Relaxed surfaces of TiTaSbO6 (P-1)

Miller indices refer to the conventional cell with roughly a = 4.9 Å, b = 5.6 Å, c = 8.7 Å, alpha = 91.3°, beta = 106.3°, gamma = 90.4°. A slab's termination, or an adsorbate's site, needn't be the most stable one. Unless it was free, the lattice is the bulk crystal's, which may come from another functional.

A (001) slab (24 O, 4 Sb, 4 Ta and 4 Ti atoms), relaxed in r2SCAN:
36
Lattice="4.8362 0 0 -0.0368 5.5068 0 0 0 31.5171" pbc="T T F"
Sb 4.564 3.932 8.168
O 0.652 0.211 8.576
O 1.418 3.155 8.78
O 3.826 2.264 9.604
O 3.466 4.77 9.699
Ta 4.818 0.803 10.234
Ti 2.282 3.407 10.358
O 1.495 1.704 11.078
O 0.926 4.512 11.109
O 3.864 0.542 12.029
O 3.351 3.287 12.124
Ti 2.383 1.518 12.892
Ta -0.016 4.282 12.854
O 1.043 2.887 13.44
O 1.372 0.179 13.473
O 3.236 1.946 14.619
O 3.973 4.708 14.621
Sb 2.608 3.719 15.74
Sb 4.602 1.038 15.777
O 3.236 0.049 16.896
O 3.973 2.811 16.898
O 1.001 4.579 18.044
O 1.33 1.87 18.077
Ti -0.009 3.239 18.625
Ta 2.39 0.475 18.663
O 3.858 1.47 19.393
O 3.346 4.215 19.489
O 1.448 0.245 20.409
O 0.878 3.053 20.439
Ti 0.091 1.351 21.159
Ta 2.392 3.954 21.284
O 3.706 5.494 21.818
O 3.383 2.493 21.913
O 0.955 1.602 22.737
O 1.721 4.546 22.941
Sb 2.645 0.825 23.349

A (001) slab (24 O, 4 Sb, 4 Ta and 4 Ti atoms), relaxed in r2SCAN with the first 14 atoms held:
36
Lattice="4.8362 0 0 -0.0368 5.5068 0 0 0 30.3668" pbc="T T F"
O 3.216 1.951 12.333
O 3.986 4.689 12.341
Sb 4.588 1.044 13.481
Sb 2.621 3.713 13.467
O 3.224 0.068 14.607
O 3.993 2.806 14.615
O 1.367 1.93 15.751
O 0.957 4.646 15.775
Ta 2.357 0.502 16.364
Ti 0.029 3.241 16.356
O 3.894 1.429 17.121
O 3.297 4.19 17.102
O 1.492 0.318 18.147
O 0.895 3.079 18.128
O 3.76 2.117 7.362
O 3.41 4.838 7.39
Ta 4.653 0.712 8.156
Ti 2.54 3.443 8.177
O 1.449 1.695 8.642
O 0.876 4.454 8.723
O 3.908 0.599 9.85
O 3.31 3.342 9.83
Ta 0.078 4.318 10.642
Ti 2.338 1.606 10.657
O 1.448 0.079 11.122
O 0.963 2.786 11.139
Ti 4.771 1.296 18.981
Ta 2.424 4.031 18.952
O 3.413 2.576 19.488
O 3.796 5.363 19.477
O 0.808 1.688 20.622
O 1.537 4.421 20.642
Sb 2.018 0.91 21.983
Sb 0.268 3.635 21.961
O 1.607 2.6 22.941
O 0.63 5.343 22.908

A (-112) slab (48 O, 8 Sb, 8 Ta and 8 Ti atoms), relaxed in r2SCAN:
72
Lattice="7.3047 0 0 -2.7286 10.031 0 0 0 29.6396" pbc="T T F"
O 4.634 1.406 8.513
O 3.065 8.696 8.98
O 1.97 1.621 9.222
Sb 3.503 2.757 9.391
O 4.267 5.927 9.353
Ta 5.174 0.18 9.879
O 6.946 0.875 10.056
O 0.54 9.432 10.094
Ta 3.731 7.335 10.243
Ti 1.339 0.284 10.285
O -1.785 8.381 10.288
O 1.762 6.956 10.493
Sb -0.947 4.121 10.566
Ti 0.163 7.729 10.794
O 4.407 1.899 11.043
O -0.739 5.994 11.202
O 0.626 3.444 11.473
O 2.905 9.273 11.656
O 1.636 0.77 12.043
O 3.933 6.656 12.135
O 5.299 4.08 12.304
O 0.097 8.182 12.543
Ti 4.426 2.337 13
O 2.795 3.002 13.03
O 6.452 1.535 13.09
Sb 5.523 5.954 13.099
Ta 0.847 2.534 13.155
Sb 2.111 6.19 13.447
Ti 3.257 9.658 13.412
O 4.02 0.538 13.469
O -2.32 9.03 13.629
Ta -0.497 9.693 13.625
O 2.423 8.009 14.224
O 0.406 3.908 14.26
O 3.763 5.41 14.355
O 1.557 1.257 14.659
O 4.797 2.836 14.98
O -0.137 8.714 15.285
O 5.949 0.185 15.38
O 1.203 6.115 15.416
Ta 4.124 4.432 16.014
O -1.359 5.095 16.011
O 2.335 3.555 16.171
Ti 0.369 4.466 16.228
Sb 1.515 7.934 16.193
Ta 5.508 1.559 16.484
O -0.097 2.558 16.549
Sb -1.897 8.17 16.541
O 3.56 1.091 16.61
Ti 1.929 1.756 16.64
O 3.53 5.942 17.096
O 1.056 0.013 17.336
O -0.306 7.468 17.504
O 4.719 3.324 17.596
O 0.721 4.851 17.983
O 5.729 0.649 18.167
O 4.365 8.13 18.438
O 1.948 2.194 18.597
Ti 3.464 6.395 18.845
O 1.864 7.169 19.147
Sb 4.573 10.003 19.073
Ti 5.016 3.809 19.354
O 5.411 5.744 19.352
Ta -0.105 6.789 19.397
O 3.087 4.693 19.546
O -0.591 3.219 19.584
Ta 1.181 3.913 19.76
Sb 2.852 1.336 20.249
O -0.641 8.197 20.286
O 4.385 2.472 20.418
O 0.562 5.429 20.66
O 1.721 2.687 21.126
